Relaxed structures from a DFT study of an O vacancy near the interface of amorphous HfO2 on amorphous In2O3

They can include metastable forms and reference structures, such as a clean host or a free molecule. Learned potentials proposed many of the starting structures, and made any amorphous part.

A reaction's end (H2Hf40In52O157, charge +2), relaxed in r2SCAN:
251
Lattice="11 0 0 0 11 0 0 0 26.2338" pbc="T T T"
O 7.764 3.715 0.006
O 10.866 9.508 -0.001
Hf 7.709 8.147 0.201
Hf 5.711 5.41 0.333
O 9.525 7.154 0.25
O 5.819 9.453 0.278
O 10.988 4.596 0.438
In 1.856 5.676 0.468
O 3.985 6.371 0.485
In 9.803 0.248 0.643
O 1.028 0.839 0.591
O 7.697 0.921 0.751
O 2.699 3.681 1.007
O 2.761 9.668 1.113
In 4.255 8.245 1.31
In 5.695 0.333 1.405
In 0.739 2.916 1.432
O 3.746 1.272 1.606
O 6.591 7.108 1.615
O 8.674 9.376 1.63
O 9.874 2.01 1.925
In 10.759 8.294 1.854
O 1.551 7.176 2.023
In 7.881 2.865 2.056
O 5.603 4.561 2.13
In 2.094 0.14 2.458
O 6.078 1.986 2.672
In 4.186 3.05 2.707
O 0.964 4.702 2.97
O 0.221 10.106 3.061
O 8.183 4.67 3.222
O 5.623 10.156 3.234
O 1.317 1.93 3.321
O 4.314 7.418 3.327
In 7.499 9.202 3.284
In 6.304 6.02 3.468
In 10.125 5.324 3.631
In 2.368 6.377 3.741
O 10.002 7.425 3.684
In 10.252 1.45 3.957
O 8.222 1.969 4.103
O 3.493 4.491 4.176
O 7.09 7.628 4.479
O 2.7 10.517 4.479
In 6.34 0.913 4.596
O 4.346 1.981 4.665
In 1.574 3.559 4.689
In 4.27 8.997 4.782
O 10.392 3.419 4.941
O 7.933 10.393 4.929
In 0.82 9.549 5.029
O 2.268 7.988 5.202
In 8.149 3.707 5.328
O 6.326 5.051 5.421
In 8.901 7.552 5.548
O 1.303 5.549 5.609
O 10.717 0.426 5.687
In 4.77 3.677 5.841
O 9.209 5.534 5.76
In 3.243 0.805 6.114
O 5.127 10.622 6.103
O 6.699 2.424 6.24
O 1.886 2.488 6.439
O 10.377 8.816 6.461
O 4.611 7.856 6.605
In 9.014 10.506 6.659
In 2.633 6.697 6.939
In 10.779 4.857 6.959
In 5.992 6.294 7.199
O 7.622 7.846 7.175
O 4.132 5.142 7.273
In 0.337 1.543 7.497
O 4.247 2.257 7.496
O 1.877 10.786 7.521
O 9.868 3.105 7.77
In 5.752 9.3 7.793
In 6.09 1.404 7.941
O 7.417 10.747 8.052
O 1.488 4.839 8.213
O 10.142 0.052 8.4
O 1.544 7.541 8.474
In 0.38 9.236 8.539
In 3.007 3.549 8.551
O 7.236 5.086 8.62
O 9.925 5.879 8.745
O 4.705 10.843 8.93
In 8.236 7.162 9.085
O 5.966 7.611 9.058
O 1.534 2.038 9.333
In 2.689 0.211 9.474
In 9.038 3.987 9.485
O 9.553 8.804 9.64
O 6.52 2.176 9.826
In 0.863 5.938 9.816
In 8.61 10.758 9.967
O 4.066 4.073 10.212
In 6.054 4.296 10.166
O 1.339 9.932 10.362
O 9.31 1.741 10.659
In 5.469 0.587 10.84
O 6.697 9.904 10.781
In 0.328 2.394 10.991
O 10.559 4.316 10.955
In 5.715 7.962 11.117
O 7.955 7.278 11.194
O 3.635 7.489 11.204
O 3.499 0.908 11.315
O 7.875 4.188 11.31
O 0.503 7.223 11.381
O 1.897 4.908 11.519
O 5.811 5.837 11.667
In 9.727 8.28 11.759
In 2.033 8.633 11.837
In 3.788 5.468 11.966
O 8.935 10.262 12.118
In 7.96 2.346 12.259
O 6.449 1.021 12.595
In 7.686 5.846 12.731
O 1.011 1.781 12.84
In 0.371 5.515 12.792
In 3.135 2.159 12.93
H 9.623 4.131 12.951
O 4.437 3.689 13.126
O 5.834 8.556 13.182
O 0.199 9.076 13.25
O 9.596 6.732 13.345
In 7.103 10.152 13.284
O 3.118 9.069 13.549
H 9.505 4.232 13.696
In 10.166 10.834 13.697
O 9.332 1.778 13.84
O 7.156 3.456 14.022
O 1.326 4.092 14.229
O 4.071 6.081 14.193
O 0.965 6.577 14.529
O 3.623 1.009 14.586
O 6.866 5.961 14.618
Hf 0.181 2.586 14.745
Hf 4.497 8.106 14.748
Hf 5.394 4.346 14.798
O 8.881 9.366 14.797
In 2.216 10.42 14.8
Hf 10.523 7.893 15.005
O 6.971 0.391 15.148
O 0.5 0.52 15.162
Hf 7.921 2.301 15.541
Hf 2.431 5.532 15.51
O 9.683 3.709 15.577
O 6.164 8.422 15.823
O 1.098 8.87 15.761
O 3.54 3.867 15.874
O 3.839 9.78 16.073
Hf 4.907 0.667 16.184
O 5.891 2.669 16.199
O 9.324 6.58 16.233
O 3.296 7.225 16.306
Hf 7.194 6.894 16.446
O 9.196 1.004 16.472
O 0.911 2.436 16.612
Hf 8.149 10.224 16.6
O 5.689 5.429 16.696
O 10.149 9.806 17.203
Hf 9.409 4.78 17.267
O 1.693 5.093 17.328
O 8.023 3.301 17.399
Hf 2.278 8.584 17.39
O 6.214 10.723 17.439
Hf 0.066 0.718 17.496
O 3.685 1.248 17.615
Hf 2.566 3.155 17.66
O 7.977 8.443 17.706
O 1.642 10.488 17.855
Hf 6.24 4.063 17.988
O 0.653 7.535 18.109
O 7.683 5.673 18.215
O 4.391 3.529 18.529
O 10.595 4.484 18.776
O 8.343 10.554 18.837
Hf 9.991 8.646 18.869
O 1.488 1.707 18.973
O 10.057 1.604 19.062
Hf 6.522 9.743 19.142
O 3.212 9.088 19.185
O 5.861 7.87 19.319
Hf 2.938 0.205 19.386
Hf 1.19 5.866 19.354
O 3.124 6.319 19.528
O 2.118 3.941 19.617
O 9.028 7.245 19.922
O 4.965 10.807 19.908
Hf 0.225 2.969 20.144
O 6.142 4.511 20.059
Hf 7.147 6.443 20.209
O 10.477 9.977 20.261
Hf 8.899 0.665 20.459
Hf 4.094 3.721 20.516
Hf 4.022 7.699 20.482
O 7.183 1.859 20.627
O 0.466 7.498 20.592
O 3.667 1.764 20.783
O 7.145 10.278 21.093
O 0.281 4.961 21.164
O 1.929 10.791 21.201
O 8.428 5.172 21.291
O 9.566 2.539 21.366
O 5.476 6.694 21.467
Hf 5.613 0.835 21.566
Hf 0.848 9.145 21.73
Hf 9.889 6.573 21.837
Hf 7.445 3.543 21.859
O 1.08 2.512 21.991
O 3.184 4.755 21.969
O 7.789 7.625 22.011
O 2.773 8.112 22
O 5.359 2.911 22.16
O 9.296 0.17 22.403
O 10.009 8.566 22.631
O 4.241 10.966 22.739
Hf 2.45 1.102 22.829
Hf 8.041 9.59 22.892
Hf 1.308 4.479 23.005
O 6.444 4.838 23.196
O 0.685 6.515 23.156
Hf 10.211 1.831 23.312
Hf 6.434 6.859 23.36
O 6.767 0.384 23.546
O 8.194 2.841 23.554
Hf 4.428 4.427 23.612
O 6.148 8.887 23.641
O 0.79 0.637 23.824
O 2.981 2.851 23.814
O 1.164 9.083 23.804
O 9.267 6.304 23.894
O 4.514 6.481 23.886
O 10.754 3.703 24.014
Hf 2.611 7.348 23.966
O 2.485 5.254 24.509
Hf 5.01 10.336 24.541
Hf 10.473 7.906 24.671
O 8.585 9.039 24.798
O 3.114 0.455 24.872
O 3.521 8.927 24.925
O 9.338 1.186 25.056
Hf 7.399 1.807 25.114
In 9.404 4.796 25.355
O 6.891 6.587 25.369
O 4.992 3.87 25.487
O 5.46 1.133 25.615
O 1.284 7.4 25.588
Hf 1.768 10.107 25.562
In 3.532 2.26 25.881

A reaction's end (H2Hf40In52O157, charge +2), relaxed in HSE06:
251
Lattice="11 0 0 0 11 0 0 0 26.2338" pbc="T T T"
O 7.826 3.632 -0.002
O 10.865 9.504 0.018
Hf 7.717 8.129 0.243
Hf 5.638 5.463 0.345
O 9.523 7.177 0.301
O 5.778 9.452 0.309
O 10.982 4.555 0.424
In 1.821 5.654 0.504
O 3.926 6.409 0.498
O 1.019 0.845 0.59
In 9.802 0.233 0.656
O 7.704 0.885 0.757
O 2.692 3.667 1
O 2.73 9.691 1.112
In 4.204 8.271 1.328
In 5.696 0.34 1.416
In 0.737 2.896 1.429
O 3.752 1.281 1.618
O 6.56 7.083 1.603
O 8.651 9.372 1.671
O 9.878 1.977 1.939
In 10.766 8.296 1.877
In 7.904 2.851 2.048
O 1.544 7.168 2.036
O 5.577 4.593 2.131
In 2.087 0.149 2.461
O 6.09 2.009 2.652
In 4.198 3.064 2.702
O 0.962 4.7 2.941
O 0.244 10.085 3.07
O 8.2 4.667 3.196
O 1.308 1.931 3.313
O 4.286 7.498 3.333
In 7.499 9.269 3.335
O 5.637 10.211 3.267
In 6.38 6.013 3.448
In 10.137 5.322 3.615
O 10.041 7.405 3.697
In 2.375 6.408 3.752
In 10.253 1.485 3.979
O 8.225 1.997 4.101
O 3.483 4.511 4.159
O 7.159 7.628 4.436
O 2.692 10.544 4.497
In 6.331 0.964 4.595
O 4.356 2.028 4.661
In 1.582 3.576 4.656
In 4.245 9.04 4.799
O 10.405 3.442 4.909
In 0.817 9.567 5.038
O 7.902 10.447 4.975
O 2.261 8.008 5.226
In 8.151 3.725 5.314
O 6.333 5.082 5.405
O 1.313 5.563 5.581
In 8.933 7.537 5.55
O 10.7 0.432 5.684
O 9.22 5.523 5.738
In 4.766 3.73 5.827
In 3.235 0.85 6.114
O 5.109 10.687 6.126
O 6.697 2.462 6.226
O 1.858 2.489 6.395
O 10.367 8.839 6.452
O 4.622 7.926 6.609
In 9.009 10.51 6.68
In 10.803 4.859 6.921
In 2.617 6.714 6.943
O 4.149 5.211 7.24
In 5.992 6.356 7.173
O 7.631 7.842 7.15
In 0.344 1.542 7.488
O 4.24 2.325 7.469
O 1.892 10.816 7.547
O 9.868 3.119 7.712
In 5.718 9.365 7.807
In 6.074 1.427 7.901
O 7.411 10.767 8.075
O 1.524 4.881 8.166
O 10.146 0.058 8.4
O 1.529 7.558 8.471
In 3.01 3.576 8.562
O 7.22 5.153 8.619
In 0.396 9.267 8.555
O 9.916 5.945 8.652
O 4.71 10.917 8.948
In 8.237 7.214 9.066
O 5.986 7.705 9.062
O 1.548 2.047 9.302
In 9.015 4.065 9.373
In 2.702 0.241 9.513
O 6.525 2.255 9.741
O 9.558 8.837 9.664
In 0.837 5.927 9.782
In 8.602 10.757 9.998
O 4.09 4.147 10.174
In 6.077 4.33 10.165
O 1.398 9.905 10.367
O 9.33 1.663 10.701
O 10.62 4.275 10.667
In 5.48 0.751 10.831
In 0.316 2.377 10.941
O 6.643 9.999 10.85
In 5.699 7.979 11.118
O 7.935 7.298 11.173
O 3.639 7.461 11.214
O 3.523 1.051 11.309
O 7.928 4.216 11.281
O 0.461 7.147 11.389
O 1.888 4.887 11.526
O 5.811 5.849 11.661
In 9.713 8.242 11.764
In 2.001 8.548 11.82
In 3.782 5.446 11.956
O 8.906 10.199 12.187
In 8.104 2.421 12.281
O 6.519 1.165 12.557
In 0.284 5.321 12.748
In 7.67 5.845 12.706
O 1.019 1.747 12.76
In 3.111 2.24 12.994
O 4.529 3.687 13.116
H 10.267 3.868 13.203
O 5.807 8.595 13.18
O 0.16 9.002 13.245
In 7.008 10.235 13.155
O 9.548 6.666 13.334
O 3.067 9.005 13.535
In 10.101 10.737 13.795
O 9.326 1.719 13.889
O 7.282 3.522 14.069
O 1.696 3.866 14.225
O 4.085 6.053 14.194
O 0.897 6.343 14.525
O 3.626 0.967 14.56
Hf 0.273 2.575 14.594
O 6.85 5.99 14.602
Hf 4.486 8.076 14.731
Hf 5.433 4.35 14.794
H 9.445 4.45 14.824
In 2.204 10.381 14.759
Hf 10.531 7.772 14.945
O 8.957 9.267 14.924
O 6.989 0.323 15.114
O 0.526 0.519 15.102
Hf 7.878 2.198 15.503
O 9.755 3.854 15.518
Hf 2.468 5.471 15.5
O 1.056 8.808 15.731
O 3.645 3.875 15.941
O 6.113 8.371 15.857
O 3.804 9.751 16.048
Hf 4.883 0.622 16.175
O 5.908 2.602 16.172
O 9.313 6.51 16.24
O 3.273 7.208 16.279
Hf 7.188 6.886 16.444
O 9.203 1.007 16.47
O 0.871 2.47 16.57
Hf 8.19 10.192 16.634
O 5.745 5.393 16.712
O 8.05 3.304 17.323
O 1.728 5.066 17.337
O 10.167 9.86 17.317
Hf 9.378 4.809 17.386
Hf 2.264 8.578 17.357
O 6.213 10.686 17.414
Hf 0.083 0.745 17.486
O 3.682 1.215 17.6
Hf 2.572 3.136 17.645
O 8.001 8.419 17.713
O 1.651 10.481 17.837
Hf 6.25 4.014 17.993
O 0.664 7.505 18.121
O 7.695 5.641 18.258
O 4.413 3.467 18.542
O 10.613 4.476 18.815
O 8.302 10.571 18.848
O 1.5 1.696 18.948
Hf 10.028 8.615 18.911
O 10.076 1.583 19.076
Hf 6.508 9.731 19.139
O 3.21 9.062 19.161
O 5.871 7.854 19.342
Hf 2.934 0.177 19.383
Hf 1.226 5.845 19.364
O 2.136 3.914 19.613
O 3.145 6.298 19.563
O 9.013 7.236 19.949
O 4.96 10.781 19.917
O 6.143 4.493 20.058
Hf 0.248 2.943 20.161
Hf 7.137 6.432 20.258
O 10.458 9.954 20.306
Hf 8.909 0.636 20.468
Hf 4.103 3.686 20.522
Hf 4.019 7.702 20.495
O 7.192 1.838 20.65
O 0.448 7.491 20.589
O 3.668 1.731 20.797
O 7.14 10.248 21.102
O 0.304 4.937 21.169
O 1.929 10.761 21.199
O 8.437 5.143 21.3
O 9.592 2.494 21.377
O 5.464 6.7 21.49
Hf 5.627 0.803 21.58
Hf 0.842 9.122 21.762
Hf 7.442 3.523 21.879
Hf 9.894 6.547 21.856
O 1.102 2.487 21.993
O 3.195 4.72 21.973
O 2.762 8.099 22.013
O 7.789 7.579 22.053
O 5.365 2.885 22.163
O 9.286 0.139 22.419
O 10.001 8.528 22.657
Hf 2.475 1.089 22.822
O 4.246 10.948 22.75
Hf 8.032 9.566 22.909
Hf 1.323 4.457 23.006
O 0.706 6.495 23.135
O 6.434 4.83 23.187
Hf 10.222 1.786 23.316
Hf 6.408 6.853 23.393
O 6.762 0.358 23.551
O 8.206 2.815 23.562
Hf 4.423 4.408 23.624
O 6.134 8.877 23.648
O 0.813 0.598 23.811
O 2.994 2.832 23.822
O 1.141 9.047 23.835
O 9.31 6.255 23.933
O 4.501 6.46 23.921
O 10.774 3.653 24.004
Hf 2.587 7.326 23.991
O 2.484 5.23 24.506
Hf 5 10.321 24.564
Hf 10.458 7.881 24.704
O 8.563 8.999 24.813
O 3.126 0.463 24.881
O 3.489 8.933 24.93
O 9.351 1.144 25.057
Hf 7.417 1.773 25.128
In 9.421 4.704 25.325
O 6.881 6.577 25.385
O 4.993 3.88 25.503
O 5.471 1.123 25.624
O 1.251 7.335 25.594
Hf 1.751 10.136 25.554
In 3.551 2.259 25.891

A reaction's end (H2Hf40In52O157, charge +2), relaxed in HSE06:
251
Lattice="11 0 0 0 11 0 0 0 26.2338" pbc="T T T"
O 7.803 3.671 0.01
O 10.861 9.515 0.017
Hf 7.711 8.137 0.234
Hf 5.675 5.449 0.348
O 9.522 7.183 0.295
O 5.774 9.452 0.313
O 10.984 4.567 0.432
In 1.835 5.656 0.473
O 3.953 6.396 0.488
O 1.008 0.856 0.601
In 9.795 0.244 0.659
O 7.697 0.906 0.762
O 2.685 3.674 1.01
O 2.721 9.696 1.111
In 4.184 8.266 1.302
In 5.688 0.343 1.417
In 0.729 2.908 1.442
O 3.743 1.288 1.623
O 6.591 7.068 1.602
O 8.652 9.382 1.661
In 10.771 8.289 1.866
O 9.868 1.991 1.952
O 1.556 7.158 2.022
In 7.891 2.863 2.056
O 5.578 4.591 2.144
In 2.076 0.155 2.461
O 6.082 2.009 2.659
In 4.191 3.069 2.708
O 0.946 4.699 2.974
O 0.248 10.071 3.066
O 8.191 4.676 3.22
O 1.296 1.936 3.329
O 4.302 7.484 3.319
In 7.504 9.272 3.324
O 5.639 10.21 3.264
In 6.334 6.041 3.457
In 10.127 5.326 3.642
In 2.37 6.396 3.743
O 10.046 7.408 3.701
In 10.24 1.502 3.994
O 8.214 2.01 4.111
O 3.473 4.513 4.17
O 7.156 7.641 4.44
O 2.694 10.54 4.492
In 6.33 0.962 4.596
O 4.349 2.032 4.667
In 1.572 3.577 4.682
In 4.255 9.036 4.783
O 10.39 3.442 4.963
In 0.821 9.563 5.031
O 7.917 10.453 4.959
O 2.269 7.999 5.205
In 8.124 3.75 5.309
O 6.314 5.095 5.413
In 8.929 7.544 5.548
O 1.306 5.558 5.616
O 10.705 0.439 5.688
In 4.758 3.727 5.838
O 9.214 5.531 5.78
In 3.239 0.845 6.106
O 5.116 10.677 6.106
O 6.687 2.474 6.23
O 1.864 2.49 6.418
O 10.374 8.839 6.45
O 4.631 7.909 6.594
In 9.018 10.514 6.668
In 2.629 6.717 6.929
In 10.793 4.848 6.962
In 5.996 6.34 7.198
O 7.646 7.837 7.164
O 4.14 5.198 7.262
In 0.347 1.542 7.506
O 4.238 2.311 7.481
O 1.884 10.817 7.526
O 9.915 3.121 7.826
In 5.747 9.341 7.787
In 6.079 1.424 7.9
O 7.416 10.769 8.049
O 1.503 4.857 8.215
O 10.146 0.053 8.4
O 1.535 7.56 8.449
In 3.009 3.571 8.571
O 7.245 5.132 8.631
In 0.383 9.256 8.553
O 9.94 5.902 8.753
O 4.706 10.88 8.904
O 5.986 7.669 9.049
In 8.244 7.188 9.08
O 1.544 2.043 9.342
In 2.699 0.222 9.469
In 9.064 4.045 9.493
O 9.554 8.828 9.656
O 6.518 2.204 9.768
In 0.877 5.969 9.803
In 8.606 10.754 9.98
O 4.094 4.094 10.199
In 6.077 4.305 10.151
O 1.383 9.922 10.35
O 9.321 1.685 10.702
In 5.491 0.634 10.788
O 6.688 9.937 10.78
In 0.32 2.367 10.989
O 10.581 4.291 10.964
In 5.724 7.97 11.112
O 7.961 7.285 11.188
O 3.66 7.498 11.213
O 3.534 0.916 11.287
O 7.889 4.178 11.302
O 0.49 7.247 11.361
O 1.915 4.99 11.484
O 5.829 5.84 11.65
In 9.72 8.283 11.772
In 2.038 8.615 11.826
In 3.81 5.47 11.955
O 8.89 10.23 12.181
In 7.989 2.349 12.27
O 6.437 1.07 12.554
In 7.694 5.846 12.715
O 1.071 1.849 12.826
In 0.392 5.512 12.77
In 3.186 2.119 12.921
H 9.637 4.117 12.951
O 4.422 3.694 13.124
O 5.816 8.58 13.174
In 7.031 10.199 13.243
O 9.61 6.696 13.322
O 0.169 9.072 13.254
O 3.091 9.058 13.541
H 9.507 4.214 13.695
O 9.35 1.76 13.834
In 10.094 10.778 13.79
O 7.161 3.431 14.023
O 1.291 4.124 14.243
O 4.085 6.069 14.194
O 1.02 6.598 14.474
O 3.638 0.968 14.573
O 6.888 5.939 14.6
Hf 0.195 2.572 14.726
Hf 4.481 8.091 14.742
Hf 5.405 4.336 14.791
In 2.203 10.396 14.792
O 8.924 9.303 14.889
Hf 10.54 7.845 14.98
O 6.999 0.362 15.129
O 0.513 0.509 15.13
Hf 7.934 2.287 15.537
Hf 2.434 5.517 15.496
O 9.682 3.676 15.581
O 6.131 8.365 15.829
O 1.062 8.87 15.783
O 3.551 3.86 15.869
O 3.814 9.764 16.069
Hf 4.902 0.656 16.186
O 5.9 2.642 16.194
O 9.342 6.541 16.229
O 3.276 7.221 16.289
Hf 7.21 6.878 16.435
O 9.22 0.992 16.452
O 0.934 2.421 16.592
Hf 8.169 10.216 16.635
O 5.713 5.403 16.676
Hf 9.41 4.75 17.266
O 1.706 5.081 17.323
O 10.151 9.845 17.308
O 8.019 3.281 17.399
Hf 2.285 8.591 17.384
O 6.196 10.679 17.411
Hf 0.078 0.721 17.511
O 3.685 1.236 17.611
Hf 2.572 3.15 17.653
O 7.99 8.431 17.714
O 1.646 10.483 17.88
Hf 6.242 4.048 17.985
O 0.669 7.52 18.116
O 7.683 5.656 18.21
O 4.397 3.51 18.536
O 10.605 4.467 18.769
O 8.281 10.606 18.838
Hf 10.024 8.604 18.903
O 1.497 1.71 18.968
O 10.07 1.586 19.077
Hf 6.5 9.745 19.145
O 3.234 9.085 19.18
Hf 1.196 5.851 19.348
Hf 2.937 0.202 19.397
O 5.863 7.869 19.35
O 3.118 6.321 19.539
O 2.125 3.934 19.615
O 9.01 7.232 19.945
O 4.967 10.822 19.916
Hf 0.229 2.96 20.15
O 6.141 4.503 20.056
Hf 7.138 6.432 20.223
O 10.443 9.958 20.292
Hf 8.896 0.65 20.469
Hf 4.095 3.709 20.52
Hf 4.012 7.696 20.494
O 0.436 7.503 20.581
O 7.186 1.854 20.666
O 3.659 1.755 20.805
O 7.137 10.265 21.105
O 0.28 4.95 21.157
O 1.919 10.778 21.206
O 8.419 5.162 21.309
O 9.581 2.509 21.376
O 5.464 6.685 21.474
Hf 5.62 0.825 21.585
Hf 0.831 9.136 21.751
Hf 7.431 3.541 21.885
Hf 9.881 6.562 21.852
O 1.088 2.505 21.994
O 3.184 4.738 21.971
O 7.781 7.602 22.045
O 2.753 8.113 22.005
O 5.355 2.908 22.166
O 9.285 0.152 22.419
O 9.996 8.542 22.653
Hf 2.462 1.107 22.825
O 4.238 10.966 22.753
Hf 8.028 9.576 22.906
Hf 1.31 4.471 22.997
O 0.701 6.508 23.125
O 6.427 4.839 23.208
Hf 10.212 1.805 23.316
Hf 6.397 6.864 23.372
O 6.756 0.375 23.559
O 8.199 2.829 23.567
Hf 4.413 4.423 23.625
O 6.129 8.89 23.647
O 0.804 0.621 23.823
O 2.985 2.847 23.824
O 1.136 9.066 23.827
O 9.308 6.271 23.933
O 4.486 6.479 23.895
O 10.764 3.675 24.006
Hf 2.579 7.343 23.978
O 2.473 5.244 24.504
Hf 4.994 10.333 24.561
Hf 10.453 7.897 24.698
O 8.563 9.015 24.811
O 3.119 0.475 24.884
O 3.483 8.942 24.932
O 9.343 1.166 25.065
Hf 7.408 1.788 25.128
In 9.419 4.729 25.335
O 6.87 6.596 25.372
O 4.985 3.884 25.504
Hf 1.742 10.148 25.55
O 5.463 1.129 25.631
O 1.25 7.351 25.588
In 3.544 2.269 25.894
